Relaxed point defects in Y5Rh2Bi (I4/mcm)

Each is one defect in a periodic cell, named by the atoms that it adds and removes. Nearby atoms may have rearranged, and its site needn't be the most stable one. Unless it was free, the lattice is the bulk crystal's, which may come from another functional.

One Y vacancy (Bi8Rh16Y39, net moment 0.1 μB), relaxed in r2SCAN:
63
Lattice="-7.7667 -7.7667 0 7.7667 -7.7667 0 0 0 13.7395" pbc="T T T"
Rh 1.149 -12.576 0
Rh -1.094 -10.567 0
Rh -4.81 -8.916 0
Rh 2.801 -8.861 0
Y 0 -7.767 0
Rh -2.801 -6.673 0
Rh 4.81 -6.618 0
Rh 1.094 -4.966 0
Y -3.883 -3.883 0
Y 3.883 -3.883 0
Rh -1.149 -2.957 0
Y -1.148 -13.006 1.751
Y 1.203 -10.429 1.843
Y -2.662 -8.97 1.843
Y 5.239 -8.914 1.751
Y -5.239 -6.619 1.751
Y 2.662 -6.564 1.843
Y -1.203 -5.105 1.843
Y 1.148 -2.527 1.751
Bi 0 -7.767 3.436
Bi -3.883 -3.883 3.404
Bi 3.883 -3.883 3.404
Bi 0 0 3.506
Y 1.226 -12.857 5.034
Y -1.218 -10.451 5.026
Y -5.091 -8.993 5.034
Y 2.684 -8.984 5.026
Y -2.684 -6.549 5.026
Y 5.091 -6.54 5.034
Y 1.218 -5.083 5.026
Y -1.226 -2.676 5.034
Rh -1.096 -12.727 6.87
Rh 1.092 -10.548 6.87
Rh -2.781 -8.859 6.87
Rh 4.96 -8.863 6.87
Y 0 -7.767 6.87
Rh -4.96 -6.671 6.87
Rh 2.781 -6.675 6.87
Rh -1.092 -4.985 6.87
Y -3.883 -3.883 6.87
Y 3.883 -3.883 6.87
Rh 1.096 -2.806 6.87
Y 0 0 6.87
Y 1.226 -12.857 8.705
Y -1.218 -10.451 8.714
Y -5.091 -8.993 8.705
Y 2.684 -8.984 8.714
Y -2.684 -6.549 8.714
Y 5.091 -6.54 8.705
Y 1.218 -5.083 8.714
Y -1.226 -2.676 8.705
Bi 0 0 10.234
Bi 0 -7.767 10.304
Bi -3.883 -3.883 10.335
Bi 3.883 -3.883 10.335
Y 1.203 -10.429 11.896
Y -2.662 -8.97 11.896
Y 2.662 -6.564 11.896
Y -1.203 -5.105 11.896
Y -1.148 -13.006 11.988
Y 5.239 -8.914 11.988
Y -5.239 -6.619 11.988
Y 1.148 -2.527 11.988

One Rh vacancy (Bi8Rh15Y40, net moment 0.7 μB), relaxed in r2SCAN:
63
Lattice="-7.7667 -7.7667 0 7.7667 -7.7667 0 0 0 13.7395" pbc="T T T"
Rh 1.135 -12.709 0
Rh -1.058 -10.515 0
Rh -4.979 -8.862 0
Y -0.108 -7.715 0
Rh -2.778 -6.662 0
Rh 4.956 -6.694 0
Rh 1.108 -5.002 0
Y -3.832 -3.991 0
Y 3.835 -3.87 0
Rh -1.119 -2.776 0
Y 0.014 -0.048 0
Y -1.246 -12.896 1.817
Y 1.148 -10.502 1.844
Y -2.68 -9 1.852
Y 5.139 -8.97 1.853
Y -5.117 -6.563 1.852
Y 2.68 -6.511 1.853
Y -1.183 -5.066 1.859
Y 1.221 -2.662 1.861
Bi 3.877 -11.619 3.406
Bi 0.031 -7.773 3.406
Bi 7.761 -7.766 3.441
Bi 3.884 -3.89 3.441
Y 1.209 -12.855 5.026
Y -1.205 -10.441 5.026
Y -5.082 -8.965 5.044
Y 2.671 -8.979 5.015
Y 5.088 -6.562 5.038
Y -2.661 -6.545 5.032
Y 1.21 -5.096 5.042
Y -1.212 -2.673 5.042
Rh -1.093 -12.743 6.87
Y -3.882 -11.647 6.87
Y 3.875 -11.637 6.87
Rh 1.095 -10.555 6.87
Rh -2.771 -8.853 6.87
Rh 4.972 -8.856 6.87
Y -7.764 -7.765 6.87
Y 0.013 -7.775 6.87
Rh -4.969 -6.654 6.87
Rh 2.794 -6.678 6.87
Rh -1.095 -4.979 6.87
Rh 1.098 -2.785 6.87
Y 1.209 -12.855 8.714
Y -1.205 -10.441 8.714
Y -5.082 -8.965 8.695
Y 2.671 -8.979 8.725
Y 5.088 -6.562 8.701
Y -2.661 -6.545 8.707
Y 1.21 -5.096 8.698
Y -1.212 -2.673 8.698
Bi 3.877 -11.619 10.334
Bi 0.031 -7.773 10.334
Bi 7.761 -7.766 10.299
Bi 3.884 -3.89 10.299
Y -1.246 -12.896 11.923
Y 1.148 -10.502 11.896
Y -2.68 -9 11.887
Y 5.139 -8.97 11.886
Y -5.117 -6.563 11.887
Y 2.68 -6.511 11.886
Y -1.183 -5.066 11.88
Y 1.221 -2.662 11.879

One Bi vacancy (Bi7Rh16Y40, net moment 2.2 μB), relaxed in r2SCAN:
63
Lattice="-7.7667 -7.7667 0 7.7667 -7.7667 0 0 0 13.7395" pbc="T T T"
Rh 1.065 -12.791 0.043
Rh -1.108 -10.567 0.013
Rh 2.801 -8.874 0.013
Rh -5.024 -8.832 0.043
Y 0 -7.767 0.009
Rh -2.801 -6.659 0.013
Rh 5.024 -6.702 0.043
Rh 1.108 -4.966 0.013
Y -3.883 -3.883 0.013
Y 3.883 -3.883 0.013
Rh -1.065 -2.743 0.043
Y -1.222 -12.872 1.848
Y 1.201 -10.446 1.832
Y -2.679 -8.968 1.832
Y 5.105 -8.989 1.848
Y 2.679 -6.566 1.832
Y -5.105 -6.544 1.848
Y -1.201 -5.088 1.832
Y 1.222 -2.662 1.848
Bi 0 -7.767 3.435
Bi -3.883 -3.883 3.435
Bi 3.883 -3.883 3.435
Y 1.222 -12.872 5.021
Y -1.201 -10.446 5.038
Y -5.105 -8.989 5.021
Y 2.679 -8.968 5.038
Y -2.679 -6.566 5.038
Y 5.105 -6.544 5.021
Y 1.201 -5.088 5.038
Y -1.222 -2.662 5.021
Rh -1.065 -12.791 6.827
Rh 5.024 -8.832 6.827
Rh -5.024 -6.702 6.827
Rh 1.065 -2.743 6.827
Rh 1.108 -10.567 6.856
Rh -2.801 -8.874 6.856
Y 0 -7.767 6.861
Rh 2.801 -6.659 6.856
Rh -1.108 -4.966 6.856
Y -3.883 -3.883 6.856
Y 3.883 -3.883 6.856
Y 0 0 6.945
Y 1.216 -12.849 8.707
Y -1.209 -10.438 8.699
Y -5.082 -8.982 8.707
Y 2.671 -8.976 8.699
Y -2.671 -6.558 8.699
Y 5.082 -6.551 8.707
Y 1.209 -5.095 8.699
Y -1.216 -2.684 8.707
Bi 0 -7.767 10.305
Bi -3.883 -3.883 10.305
Bi 3.883 -3.883 10.305
Bi 0 0 10.305
Y -1.216 -12.849 11.902
Y 1.209 -10.438 11.91
Y -2.671 -8.976 11.91
Y 5.082 -8.982 11.902
Y -5.082 -6.551 11.902
Y 2.671 -6.558 11.91
Y -1.209 -5.095 11.91
Y 1.216 -2.684 11.902
Y 0 0 13.665
